Relaxed crystal structures

Tl2HfO3 (P21/m), relaxed in r2SCAN+rVV10:
{"group": "P2_1/m", "cell": {"a": 7.393, "b": 3.277, "c": 8.861, "beta": 100.11}, "sites": [["Tl", "2e", 0.0188, 0.25, 0.3325], ["Tl", "2e", 0.2454, 0.25, -0.007], ["Hf", "2e", 0.5483, 0.25, 0.6677], ["O", "2e", 0.355, 0.25, 0.4639], ["O", "2e", 0.5319, 0.25, 0.2196], ["O", "2e", 0.8056, 0.25, 0.7964]]}
